Relaxed surfaces of CsNb16Si4Te16 (P4/m)

Miller indices refer to the conventional cell with roughly a = 10.4 Å, c = 9.7 Å. A slab's termination, or an adsorbate's site, needn't be the most stable one. Unless it was free, the lattice is the bulk crystal's, which may come from another functional.

A (110) slab (3 Cs, 48 Nb, 12 Si and 48 Te atoms), relaxed in r2SCAN+rVV10 with the first 29 atoms held:
111
Lattice="9.6887 0 0 0 14.7237 0 0 0 38.6594" pbc="T T F"
Nb 0 6.657 17.137
Nb 4.844 6.661 17.137
Nb 2.424 8.428 17.282
Nb 7.265 8.428 17.282
Te 0 3.844 17.533
Te 4.844 3.852 17.53
Te 2.421 11.14 18.135
Te 7.268 11.14 18.135
Nb 2.424 5.314 18.264
Nb 7.265 5.314 18.264
Nb 0 9.554 18.624
Nb 4.844 9.555 18.629
Cs 0 0 19.33
Si 1.212 7.362 19.33
Si 3.634 7.362 19.33
Si 6.055 7.362 19.33
Si 8.476 7.362 19.33
Nb 0 5.169 20.035
Nb 4.844 5.169 20.031
Nb 2.424 9.41 20.396
Nb 7.265 9.41 20.396
Te 2.421 3.584 20.525
Te 7.268 3.584 20.525
Te 0 10.88 21.127
Te 4.844 10.872 21.129
Nb 2.424 6.296 21.378
Nb 7.265 6.296 21.378
Nb 0 8.067 21.522
Nb 4.844 8.063 21.523
Te 2.421 13.544 8.113
Te 7.268 13.544 8.113
Te 0 1.825 8.381
Te 4.844 1.833 8.381
Nb 0 14.025 9.676
Nb 4.844 14.031 9.675
Nb 2.421 1.072 9.837
Nb 7.268 1.072 9.837
Te 0 11.199 10.047
Te 4.844 11.213 10.043
Te 2.419 3.785 10.715
Te 7.27 3.785 10.715
Nb 2.425 12.674 10.811
Nb 7.264 12.674 10.811
Nb 0 2.193 11.192
Nb 4.844 2.195 11.194
Si 1.212 14.717 11.879
Si 3.634 14.719 11.877
Si 6.055 14.719 11.877
Si 8.477 14.717 11.879
Cs 0 7.328 12.457
Nb 0 12.515 12.568
Nb 4.844 12.516 12.563
Nb 2.425 2.038 12.959
Nb 7.264 2.038 12.959
Te 2.42 10.93 13.068
Te 7.268 10.93 13.068
Te 0 3.495 13.717
Te 4.844 3.492 13.71
Nb 2.424 13.639 13.921
Nb 7.265 13.639 13.921
Nb 0 0.684 14.076
Nb 4.844 0.68 14.076
Te 0 12.9 15.387
Te 4.844 12.896 15.377
Te 2.421 6.162 15.552
Te 7.268 6.162 15.552
Te 2.422 1.166 15.666
Te 7.267 1.166 15.666
Te 0 9.176 15.824
Te 4.844 9.162 15.819
Te 0 5.548 22.835
Te 4.844 5.562 22.84
Te 2.422 13.558 22.993
Te 7.267 13.558 22.993
Te 2.421 8.562 23.107
Te 7.268 8.562 23.107
Te 0 1.824 23.272
Te 4.844 1.828 23.283
Nb 0 14.04 24.583
Nb 4.844 14.043 24.584
Nb 2.424 1.085 24.738
Nb 7.265 1.085 24.738
Te 0 11.229 24.942
Te 4.844 11.232 24.949
Te 2.42 3.793 25.591
Te 7.268 3.793 25.591
Nb 2.425 12.686 25.701
Nb 7.264 12.686 25.701
Nb 0 2.209 26.092
Nb 4.844 2.208 26.097
Cs 0 7.395 26.202
Si 1.212 0.007 26.781
Si 3.634 0.005 26.782
Si 6.055 0.005 26.782
Si 8.477 0.007 26.781
Nb 0 12.531 27.467
Nb 4.844 12.529 27.466
Nb 2.425 2.05 27.848
Nb 7.264 2.05 27.848
Te 2.419 10.939 27.945
Te 7.27 10.939 27.945
Te 0 3.525 28.612
Te 4.844 3.51 28.616
Nb 2.421 13.652 28.823
Nb 7.268 13.652 28.823
Nb 0 0.698 28.983
Nb 4.844 0.693 28.984
Te 0 12.899 30.278
Te 4.844 12.891 30.278
Te 2.421 1.18 30.546
Te 7.268 1.18 30.546

A (120) slab (3 Cs, 48 Nb, 12 Si and 48 Te atoms), relaxed in r2SCAN+rVV10 with the first 66 atoms held:
111
Lattice="9.6887 0 0 0 23.2802 0 0 0 33.503" pbc="T T F"
Te 0 20.202 12.688
Te 4.844 20.195 12.692
Te 0 2.92 12.846
Te 4.844 2.925 12.853
Te 2.421 -0.001 13.545
Te 7.268 -0.001 13.545
Nb 0 14.439 13.458
Nb 4.844 14.437 13.454
Nb 0 17.658 13.952
Nb 4.844 17.654 13.954
Te 2.421 5.534 14.423
Te 7.268 5.534 14.423
Cs 0 9.312 14.423
Te 2.421 13.09 14.424
Te 7.268 13.09 14.424
Nb 2.424 15.933 14.375
Nb 7.265 15.933 14.375
Nb 2.424 2.692 14.472
Nb 7.265 2.692 14.472
Nb 0 0.966 14.895
Nb 4.844 0.97 14.893
Te 2.421 18.625 15.301
Te 7.268 18.625 15.301
Nb 0 4.185 15.389
Nb 4.844 4.187 15.393
Te 0 15.704 16.001
Te 4.844 15.699 15.994
Te 0 21.703 16.159
Te 4.844 21.71 16.154
Nb 2.424 0.048 16.388
Nb 7.265 0.048 16.388
Si 1.212 2.328 16.751
Si 3.634 2.328 16.751
Si 6.055 2.328 16.751
Si 8.476 2.328 16.751
Nb 2.424 4.608 17.115
Nb 7.265 4.608 17.115
Te 0 6.233 17.344
Te 4.844 6.227 17.349
Te 0 12.232 17.502
Te 4.844 12.237 17.509
Nb 0 0.471 18.114
Nb 4.844 0.469 18.11
Te 2.421 9.312 18.202
Te 7.268 9.312 18.202
Nb 0 3.69 18.608
Nb 4.844 3.686 18.61
Nb 2.424 1.965 19.031
Nb 7.265 1.965 19.031
Nb 2.424 12.004 19.128
Nb 7.265 12.004 19.128
Te 2.421 14.846 19.079
Te 7.268 14.846 19.079
Cs 0 18.624 19.08
Te 2.421 22.402 19.08
Te 7.268 22.402 19.08
Nb 4.844 10.282 19.549
Nb 0 10.278 19.551
Te 2.421 4.657 19.958
Te 7.268 4.657 19.958
Nb 0 13.497 20.045
Nb 4.844 13.499 20.049
Te 0 1.736 20.657
Te 4.844 1.731 20.65
Te 0 7.735 20.815
Te 4.844 7.742 20.811
Te 0 16.902 8.186
Te 4.844 16.914 8.186
Te 2.421 13.976 8.901
Te 7.267 13.976 8.901
Nb 2.421 16.661 9.811
Nb 7.268 16.661 9.811
Te 2.418 19.515 9.765
Te 7.271 19.515 9.765
Nb 0 14.933 10.228
Nb 4.844 14.94 10.226
Cs 0 23.026 10.435
Nb 0 18.153 10.73
Nb 4.844 18.158 10.734
Te 0 12.377 11.489
Te 4.844 12.392 11.483
Nb 2.426 14.022 11.737
Nb 7.263 14.022 11.737
Si 1.212 16.297 12.093
Si 3.634 16.298 12.092
Si 6.055 16.298 12.092
Si 8.476 16.297 12.093
Nb 2.426 18.58 12.456
Nb 7.263 18.58 12.456
Nb 2.422 9.358 21.046
Nb 7.267 9.358 21.046
Si 1.212 11.64 21.412
Si 3.634 11.638 21.413
Si 6.055 11.638 21.413
Si 8.477 11.64 21.412
Nb 2.426 13.919 21.764
Nb 7.263 13.919 21.764
Te 0 15.567 22.005
Te 4.844 15.552 22.011
Nb 0 9.781 22.774
Nb 4.844 9.782 22.774
Nb 0 13.013 23.272
Nb 4.844 13.007 23.274
Te 2.422 8.449 23.732
Te 7.267 8.449 23.732
Nb 2.422 11.289 23.691
Nb 7.267 11.289 23.691
Te 2.421 13.978 24.598
Te 7.268 13.978 24.598
Te 0 11.043 25.312
Te 4.844 11.038 25.316

A (210) slab (3 Cs, 48 Nb, 12 Si and 48 Te atoms), relaxed in r2SCAN+rVV10 with the first 62 atoms held:
111
Lattice="9.6887 0 0 0 23.2802 0 0 0 33.616" pbc="T T F"
Te 2.421 11.701 12.846
Te 7.268 11.701 12.846
Nb 2.424 19.293 13.758
Nb 7.265 19.293 13.758
Nb 2.424 22.558 13.811
Nb 7.265 22.558 13.811
Te 0 8.871 13.991
Te 4.844 8.879 13.991
Te 0 14.457 14.039
Te 4.844 14.457 14.047
Cs 0 4.656 14.48
Nb 0 11.664 14.505
Nb 4.844 11.669 14.506
Nb 0 20.928 14.455
Nb 4.844 20.924 14.454
Te 0 18.135 14.921
Te 4.844 18.135 14.913
Te 0 0.441 14.969
Te 4.844 0.433 14.969
Nb 2.424 10.034 15.149
Nb 7.265 10.034 15.149
Nb 2.424 13.299 15.202
Nb 7.265 13.299 15.202
Te 2.421 20.891 16.114
Te 7.268 20.891 16.114
Te 2.421 7.678 16.747
Te 7.268 7.678 16.747
Nb 0 9.337 16.784
Nb 4.844 9.338 16.779
Si 1.212 11.64 16.808
Si 3.634 11.64 16.808
Si 6.055 11.64 16.808
Si 8.476 11.64 16.808
Nb 0 13.943 16.832
Nb 4.844 13.942 16.837
Te 2.421 15.602 16.869
Te 7.268 15.602 16.869
Te 2.421 2.389 17.502
Te 7.268 2.389 17.502
Nb 2.424 9.981 18.414
Nb 7.265 9.981 18.414
Nb 2.424 13.246 18.467
Nb 7.265 13.246 18.467
Te 0 22.839 18.647
Te 4.844 22.848 18.647
Te 0 5.145 18.695
Te 4.844 5.145 18.703
Nb 0 11.616 19.111
Nb 4.844 11.612 19.11
Cs 0 18.624 19.136
Nb 0 2.352 19.161
Nb 4.844 2.357 19.162
Te 0 8.823 19.577
Te 4.844 8.823 19.569
Te 0 14.409 19.625
Te 4.844 14.401 19.625
Nb 2.424 0.722 19.805
Nb 7.265 0.722 19.805
Nb 2.424 3.987 19.858
Nb 7.265 3.987 19.858
Te 2.421 11.579 20.77
Te 7.268 11.579 20.77
Te 2.421 21.008 8.203
Te 7.267 21.008 8.203
Te 0 18.183 9.306
Te 4.844 18.193 9.315
Te 0 0.501 9.387
Te 4.844 0.507 9.391
Nb 0 20.983 9.84
Nb 4.844 20.986 9.841
Cs 0 14.366 10.419
Nb 2.425 19.346 10.5
Nb 7.263 19.346 10.5
Nb 2.421 22.613 10.541
Nb 7.268 22.613 10.541
Te 2.423 16.99 12.105
Te 7.265 16.99 12.105
Nb 0 18.652 12.12
Nb 4.844 18.652 12.116
Si 1.212 20.956 12.15
Si 3.634 20.957 12.15
Si 6.055 20.957 12.15
Si 8.477 20.956 12.15
Te 2.42 1.639 12.219
Te 7.269 1.639 12.219
Nb 0 23.257 12.175
Nb 4.844 23.257 12.178
Nb 0 0.021 21.438
Nb 4.844 0.02 21.435
Te 2.419 21.635 21.388
Te 7.269 21.635 21.388
Si 1.212 2.326 21.468
Si 3.634 2.325 21.469
Si 6.055 2.325 21.469
Si 8.477 2.326 21.468
Nb 0 4.632 21.497
Nb 4.844 4.631 21.499
Te 2.421 6.278 21.52
Te 7.268 6.278 21.52
Nb 2.422 0.658 23.071
Nb 7.267 0.658 23.071
Nb 2.422 3.929 23.122
Nb 7.266 3.929 23.122
Nb 0 2.285 23.775
Nb 4.844 2.284 23.775
Te 0 22.763 24.221
Te 4.844 22.76 24.218
Te 0 5.075 24.296
Te 4.844 5.074 24.299
Te 2.422 2.257 25.412
Te 7.267 2.257 25.412

A (112) slab (3 Cs, 48 Nb, 12 Si and 48 Te atoms), relaxed in r2SCAN+rVV10:
111
Lattice="14.7237 0 0 0 17.6255 0 0 0 32.6714" pbc="T T F"
Te 0.952 0.197 7.979
Nb 13.53 16.986 9.453
Te 11.05 15.787 9.647
Nb 2.049 16.29 9.959
Te 5.892 11.069 10.306
Te 12.721 1.824 10.418
Te 3.645 14.205 10.753
Nb 0.581 0.756 11.128
Si 7.342 7.38 11.237
Nb 8.218 9.778 11.154
Te 3.472 0.648 11.275
Si 14.721 15.749 11.26
Nb 12.658 14.355 11.366
Te 10.949 9.265 11.459
Nb 5.289 8.786 11.801
Nb 1.21 13.657 11.882
Te 1.019 3.505 12.121
Nb 12.531 17.086 12.072
Te 8.904 12.377 12.26
Te 13.753 12.041 12.371
Nb 9.407 7.31 12.736
Cs 7.816 16.427 12.656
Nb 2.191 16.143 12.765
Te 3.735 6.824 13.053
Nb 6.484 11.129 13.108
Nb 13.569 2.009 13.198
Si 7.351 8.723 13.32
Nb 6.468 6.32 13.391
Te 3.715 10.616 13.396
Si 14.719 17.306 13.377
Nb 1.978 1.333 13.689
Nb 14.139 14.84 13.71
Te 11.283 15.043 13.658
Te 10.876 1.242 13.778
Nb 9.487 10.073 13.789
Te 8.8 4.998 14.204
Te 12.751 4.596 14.311
Te 5.845 13.732 14.363
Te 1.992 13.863 14.518
Nb 5.214 8.602 14.742
Nb 0.595 3.634 15.02
Te 10.985 8.04 15.028
Te 3.84 17.215 14.977
Nb 12.739 17.106 15.053
Te 3.42 3.424 15.156
Nb 8.25 12.425 15.195
Si 7.357 10.001 15.31
Si 14.72 1.124 15.354
Nb 8.237 7.536 15.418
Te 11.032 11.897 15.537
Nb 1.156 16.437 15.538
Nb 5.251 11.406 15.86
Nb 12.499 2.321 15.989
Te 1.016 6.365 16.036
Te 5.845 6.268 16.208
Cs 0 10.652 16.336
Te 8.879 15.035 16.463
Te 13.707 14.939 16.636
Nb 2.224 1.357 16.682
Nb 9.472 9.898 16.812
Nb 13.568 4.866 17.134
Te 3.692 9.406 17.135
Si 0.004 2.554 17.317
Nb 6.487 13.767 17.253
Si 7.367 11.302 17.361
Te 11.304 0.254 17.515
Nb 6.474 8.878 17.476
Nb 1.985 4.198 17.618
Te 3.738 13.264 17.644
Nb 14.129 0.044 17.651
Te 10.883 4.089 17.694
Nb 9.51 12.702 17.929
Te 12.732 7.44 18.153
Te 8.878 7.572 18.308
Te 1.972 16.707 18.361
Te 5.924 16.305 18.467
Te 3.847 2.436 18.894
Nb 5.237 11.231 18.882
Nb 12.746 2.345 18.982
Te 3.441 6.261 19.013
Nb 0.585 6.464 18.961
Si 0.004 3.997 19.295
Te 11.009 10.688 19.275
Nb 8.255 14.983 19.28
Si 7.372 12.58 19.351
Nb 1.154 1.669 19.473
Nb 8.239 10.174 19.563
Te 10.989 14.48 19.618
Nb 12.532 5.161 19.906
Nb 5.317 13.993 19.935
Cs 6.908 4.876 20.016
Te 0.971 9.263 20.3
Te 5.819 8.926 20.412
Te 13.705 0.173 20.55
Nb 2.193 4.217 20.6
Nb 13.514 7.647 20.789
Nb 9.435 12.518 20.87
Te 3.775 12.038 21.213
Nb 2.066 6.949 21.305
Te 11.252 3.03 21.396
Si 0.002 5.554 21.412
Si 7.381 13.923 21.435
Nb 14.143 2.922 21.543
Nb 6.505 11.526 21.517
Te 11.079 7.098 21.918
Te 2.003 1.853 22.253
Te 8.832 10.234 22.366
Nb 12.674 5.014 22.712
Te 3.674 5.516 23.025
Nb 1.193 4.318 23.219
Te 13.772 3.481 24.692

A (112) slab (5 Cs, 80 Nb, 20 Si and 80 Te atoms), relaxed in r2SCAN+rVV10:
185
Lattice="14.7237 0 0 0 17.6255 0 0 0 40.765" pbc="T T F"
Te 1.127 0.487 7.977
Nb 13.636 17.274 9.344
Te 11.144 16.107 9.397
Nb 2.124 16.45 9.91
Te 5.734 10.934 10.346
Te 12.874 2.093 10.391
Te 3.638 14.292 10.69
Nb 0.687 0.919 11.112
Nb 12.642 14.598 11.137
Si 0.018 15.94 11.135
Nb 8.127 9.734 11.153
Te 3.57 0.721 11.332
Si 7.35 7.308 11.289
Te 10.885 9.332 11.405
Nb 1.138 13.787 11.706
Nb 5.259 8.643 11.877
Nb 12.572 17.297 11.938
Te 13.63 12.217 12.089
Te 1.17 3.618 12.225
Te 8.727 12.373 12.208
Nb 9.448 7.339 12.745
Nb 2.186 16.194 12.7
Cs 7.476 16.672 12.921
Nb 6.387 11.052 13.133
Nb 13.655 2.151 13.197
Te 3.803 6.652 13.192
Si 0.012 17.408 13.307
Si 7.352 8.679 13.352
Te 11.202 15.236 13.41
Nb 6.558 6.249 13.473
Te 3.65 10.43 13.491
Nb 14.068 14.945 13.529
Nb 2.032 1.368 13.734
Te 10.929 1.435 13.677
Nb 9.446 10.117 13.754
Te 8.952 5.028 14.253
Te 12.891 4.718 14.389
Te 5.675 13.638 14.362
Te 1.871 13.853 14.368
Nb 5.252 8.5 14.827
Nb 12.709 17.203 14.929
Te 11.052 8.154 15.011
Te 3.813 17.144 14.989
Nb 0.688 3.661 15.126
Nb 8.144 12.445 15.132
Si 0.006 1.153 15.336
Te 3.502 3.352 15.312
Si 7.354 9.984 15.321
Nb 8.326 7.557 15.449
Te 10.948 12.043 15.414
Nb 1.093 16.426 15.46
Nb 5.196 11.302 15.891
Nb 12.53 2.394 15.973
Te 5.991 6.209 16.308
Te 1.163 6.322 16.272
Te 8.686 15.094 16.308
Te 13.577 14.949 16.451
Cs 14.657 10.693 16.589
Nb 2.208 1.271 16.732
Nb 9.517 9.985 16.753
Nb 13.64 4.86 17.228
Nb 6.364 13.729 17.221
Te 3.766 9.266 17.254
Si 7.358 11.317 17.346
Te 11.241 0.296 17.356
Si 0.006 2.499 17.352
Nb 6.567 8.842 17.513
Nb 14.054 0.002 17.573
Te 3.63 13.083 17.636
Te 10.937 4.132 17.719
Nb 2.044 4.068 17.76
Nb 9.444 12.817 17.816
Te 9.023 7.659 18.31
Te 1.844 16.549 18.282
Te 12.887 7.414 18.443
Te 5.676 16.297 18.422
Nb 5.274 11.159 18.916
Te 3.795 2.206 19.014
Nb 12.688 2.259 18.961
Te 11.089 10.869 19.07
Nb 0.684 6.336 19.161
Nb 8.136 15.129 19.192
Si 0.002 3.833 19.372
Te 3.5 6.031 19.371
Si 7.361 12.65 19.37
Nb 1.089 1.468 19.492
Nb 8.354 10.247 19.512
Te 10.932 14.721 19.453
Nb 12.519 5.07 20.001
Nb 5.191 13.964 19.96
Te 1.159 8.994 20.301
Te 8.687 0.142 20.366
Cs 7.362 4.502 20.382
Te 6.037 8.862 20.399
Te 13.565 0.009 20.464
Nb 2.204 3.934 20.764
Nb 9.533 12.666 20.804
Nb 13.635 7.535 21.273
Te 3.792 11.909 21.312
Nb 6.37 16.382 21.253
Te 11.223 2.972 21.394
Si 14.722 5.17 21.393
Si 7.363 13.979 21.395
Nb 14.04 2.668 21.604
Nb 6.588 11.5 21.573
Te 3.635 15.76 21.695
Nb 2.035 6.744 21.804
Te 10.929 6.798 21.751
Nb 9.45 15.471 21.849
Te 1.837 1.59 22.322
Te 9.047 10.332 22.343
Te 5.7 1.345 22.455
Te 12.88 10.08 22.483
Nb 5.279 13.812 22.949
Te 3.787 4.872 23.046
Nb 12.679 4.935 23.005
Te 11.094 13.546 23.129
Nb 0.67 9.002 23.192
Nb 8.156 0.161 23.252
Si 14.718 6.505 23.413
Te 3.483 8.708 23.409
Si 7.365 15.313 23.419
Nb 1.084 4.143 23.537
Nb 8.36 12.901 23.544
Te 10.957 17.363 23.511
Nb 12.516 7.733 24.033
Nb 5.206 16.644 24.012
Cs 0.066 15.936 24.176
Te 1.147 11.68 24.314
Te 13.561 2.682 24.493
Te 8.732 2.795 24.457
Te 6.038 11.536 24.457
Nb 2.194 6.609 24.792
Nb 9.528 15.327 24.874
Nb 6.398 1.447 25.316
Nb 13.631 10.204 25.305
Si 14.718 7.851 25.429
Te 3.775 14.587 25.351
Si 7.37 16.645 25.444
Te 11.222 5.652 25.453
Nb 14.036 5.343 25.639
Nb 6.579 14.185 25.633
Te 3.672 0.85 25.754
Nb 2.015 9.426 25.836
Te 10.911 9.486 25.776
Nb 9.472 0.503 25.938
Te 1.832 4.285 26.376
Te 12.852 12.777 26.397
Te 9.049 12.992 26.403
Te 5.771 3.976 26.512
Nb 12.692 7.636 27.031
Nb 5.278 16.512 27.011
Te 3.795 7.569 27.088
Nb 0.656 11.684 27.236
Nb 8.166 2.755 27.292
Te 11.074 16.2 27.274
Si 7.372 0.325 27.413
Te 3.522 11.394 27.355
Si 14.712 9.221 27.458
Te 10.92 2.352 27.573
Nb 1.069 6.853 27.568
Nb 8.337 15.577 27.632
Cs 7.248 9.958 27.844
Nb 5.275 1.665 28.02
Nb 12.538 10.435 28.065
Te 13.553 5.386 28.539
Te 5.996 14.256 28.557
Te 1.093 14.412 28.676
Nb 2.152 9.333 28.827
Nb 9.465 0.361 28.888
Nb 13.585 12.843 29.059
Te 11.154 8.282 29.433
Te 3.839 17.297 29.36
Si 7.373 1.696 29.476
Si 14.706 10.689 29.63
Nb 2.081 12.031 29.628
Nb 6.596 16.895 29.612
Nb 14.036 8.085 29.653
Te 11.086 12.337 30.075
Te 1.85 6.91 30.374
Te 8.99 15.696 30.419
Nb 12.6 10.18 30.855
Nb 1.088 9.356 31.421
Te 3.58 10.522 31.368
Te 13.597 8.516 32.788

A (113) slab (4 Cs, 64 Nb, 16 Si and 64 Te atoms), relaxed in r2SCAN+rVV10 with the first 66 atoms held:
148
Lattice="14.7237 0 0 7.3619 24.1173 0 0 0 30.4002" pbc="T T F"
Nb 8.428 16.474 12.645
Te 20.286 22.536 12.629
Te 3.584 4.014 12.821
Nb 16.916 9.988 12.844
Nb 9.41 3.895 12.871
Si 7.362 18.836 12.931
Nb 8.063 21.33 13.158
Te 11.206 8.988 13.283
Te 6.167 14.889 13.338
Te 15.919 15.066 13.26
Te 10.872 20.969 13.317
Nb 14.019 8.626 13.441
Nb 5.314 1.943 13.727
Si 14.724 11.121 13.671
Te 11.14 1.825 13.782
Nb 19.893 19.964 13.758
Te 16.521 7.413 13.974
Nb 13.658 13.483 13.957
Nb 8.428 1.043 14.121
Te 5.565 7.114 14.105
Te 10.946 12.701 14.297
Nb 9.555 18.68 14.321
Si 7.362 3.405 14.408
Nb 16.772 12.584 14.352
Nb 8.067 5.9 14.637
Te 8.557 23.755 14.741
Te 10.88 5.538 14.796
Te 18.576 17.674 14.762
Te 13.529 23.577 14.819
Nb 6.661 17.314 14.92
Si 7.362 19.808 15.148
Nb 5.169 4.538 15.235
Nb 12.676 10.632 15.208
Te 3.778 10.512 15.258
Te 9.161 16.108 15.449
Nb 21.02 22.17 15.434
Cs 14.724 3.892 15.518
Nb 15.79 9.732 15.603
Te 12.924 15.794 15.587
Nb 9.554 3.246 15.802
Nb 9.41 21.27 15.828
Te 18.308 21.39 15.779
Si 14.724 12.094 15.889
Nb 15.425 14.588 16.116
Te 3.844 2.247 16.24
Te 8.557 8.324 16.217
Te 13.529 8.147 16.295
Te 18.233 14.228 16.274
Nb 6.657 1.885 16.399
Si 7.362 4.379 16.628
Nb 12.531 13.222 16.715
Te 11.14 19.201 16.739
Nb 20.038 19.318 16.684
Te 9.159 0.671 16.931
Nb 6.296 6.741 16.915
Te 12.927 0.372 17.063
Nb 8.428 18.419 17.079
Nb 9.41 5.842 17.309
Te 3.584 5.959 17.255
Nb 16.917 11.938 17.278
Si 7.362 20.781 17.365
Nb 8.067 23.276 17.595
Te 11.214 10.932 17.72
Te 15.919 17.013 17.699
Te 6.167 16.836 17.777
Te 10.88 22.913 17.754
Te 20.353 20.559 8.22
Si 7.377 16.875 8.518
Te 15.955 12.83 8.611
Nb 8.083 19.322 8.784
Te 10.874 18.966 8.926
Nb 19.981 18.028 9.344
Te 11.183 10.605 9.535
Te 5.573 5.11 9.703
Nb 13.702 11.69 9.707
Nb 9.499 16.727 9.931
Si 7.354 1.449 9.999
Nb 16.874 10.743 10.149
Nb 8.033 3.897 10.254
Te 18.59 15.788 10.305
Te 8.595 21.74 10.256
Te 10.808 3.566 10.388
Te 3.61 8.447 10.508
Nb 6.642 15.442 10.508
Cs 14.789 17.373 10.541
Nb 5.228 2.588 10.848
Si 7.371 17.882 10.776
Nb 12.647 8.767 10.964
Te 9.083 14.177 11.029
Nb 6.319 20.222 10.978
Te 12.922 13.924 11.147
Si 14.753 10.056 11.275
Te 18.337 19.438 11.26
Nb 9.491 1.326 11.408
Nb 15.81 7.818 11.38
Nb 9.428 19.294 11.393
Te 13.57 6.228 11.472
Te 8.568 6.338 11.726
Nb 15.448 12.599 11.682
Te 3.882 0.348 11.824
Te 18.334 12.315 11.892
Nb 6.652 0.013 11.99
Nb 12.589 11.273 12.242
Nb 5.308 17.372 12.231
Si 7.363 2.458 12.258
Te 11.129 17.2 12.279
Nb 6.297 4.787 12.454
Te 16.466 22.892 12.5
Cs 7.389 10.761 13.229
Cs 14.854 21.324 17.799
Nb 14.048 10.615 17.873
Nb 5.305 3.912 18.182
Nb 13.683 15.407 18.164
Nb 19.927 21.888 18.209
Te 11.116 3.778 18.287
Si 14.737 13.15 18.266
Te 16.55 9.299 18.402
Te 5.615 9.021 18.517
Nb 8.413 3.001 18.591
Nb 16.806 14.506 18.566
Si 7.359 5.336 18.781
Nb 9.506 20.626 18.768
Nb 8.064 7.785 19.045
Te 11.19 14.78 19.118
Te 10.837 7.445 19.214
Te 18.509 19.551 19.173
Te 6.138 1.458 19.313
Nb 6.663 19.292 19.339
Nb 12.643 12.489 19.449
Te 1.149 1.557 19.565
Nb 5.226 6.478 19.624
Nb 21.001 24.065 19.66
Nb 15.815 11.529 19.845
Si 7.36 21.836 19.773
Te 9.18 17.98 19.867
Te 18.276 12.699 20.03
Nb 9.449 23.144 20.071
Nb 9.481 5.214 20.204
Te 18.482 23.423 20.536
Te 3.9 4.245 20.657
Nb 6.672 3.904 20.787
Nb 19.972 21.146 20.906
Si 7.354 6.354 21.038
Te 13.585 10.479 21.039
Te 9.126 2.688 21.347
Nb 8.428 20.2 21.324
Te 10.917 21.341 21.527
Te 6.205 19.147 22.513

A (001) slab (2 Cs, 32 Nb, 8 Si and 32 Te atoms), relaxed in r2SCAN+rVV10 with the first 37 atoms held:
74
Lattice="10.4112 0 0 0 10.4112 0 0 0 34.547" pbc="T T F"
Cs 0 0 13.034
Te 3.989 1.448 13.034
Nb 6.257 3.157 13.034
Te 8.964 3.989 13.034
Nb 3.157 4.154 13.034
Nb 7.255 6.257 13.034
Te 1.448 6.422 13.034
Nb 4.154 7.255 13.034
Te 6.422 8.964 13.034
Si 5.206 5.206 14.247
Te 7.032 1.689 15.455
Nb 4.511 3.004 15.458
Te 1.689 3.379 15.455
Nb 7.407 4.511 15.458
Nb 3.004 5.9 15.458
Te 8.722 7.032 15.455
Nb 5.9 7.407 15.458
Te 3.379 8.722 15.455
Si 5.206 5.206 16.668
Te 3.996 1.452 17.879
Nb 6.261 3.159 17.879
Te 8.96 3.996 17.879
Nb 3.159 4.151 17.879
Nb 7.252 6.261 17.879
Te 1.452 6.415 17.879
Nb 4.151 7.252 17.879
Te 6.415 8.96 17.879
Si 5.206 5.206 19.089
Te 7.032 1.689 20.302
Nb 4.511 3.004 20.299
Te 1.689 3.379 20.302
Nb 7.407 4.511 20.299
Nb 3.004 5.9 20.299
Te 8.722 7.032 20.302
Nb 5.9 7.407 20.299
Te 3.379 8.722 20.302
Si 5.206 5.206 21.511
Te 4.001 1.647 7.822
Te 8.765 4.001 7.822
Te 1.647 6.41 7.822
Te 6.41 8.765 7.822
Nb 6.264 3.074 8.435
Nb 3.074 4.148 8.435
Nb 7.337 6.264 8.435
Nb 4.148 7.337 8.435
Si 5.206 5.206 9.184
Nb 4.498 3.042 10.605
Nb 7.369 4.498 10.605
Nb 3.042 5.913 10.605
Nb 5.913 7.369 10.605
Te 7.019 1.616 10.667
Te 1.616 3.392 10.667
Te 8.796 7.019 10.667
Te 3.392 8.796 10.667
Si 5.206 5.206 11.797
Cs 0 0 22.718
Nb 6.27 3.157 22.745
Nb 3.157 4.141 22.745
Nb 7.254 6.27 22.745
Nb 4.141 7.254 22.745
Te 4.015 1.45 22.774
Te 8.961 4.015 22.774
Te 1.45 6.396 22.774
Te 6.396 8.961 22.774
Si 5.206 5.206 23.871
Te 7.04 1.753 25.132
Nb 4.552 3.053 25.1
Te 1.753 3.371 25.132
Nb 7.359 4.552 25.1
Nb 3.053 5.859 25.1
Te 8.658 7.04 25.132
Nb 5.859 7.359 25.1
Te 3.371 8.658 25.132
Si 5.206 5.206 26.331
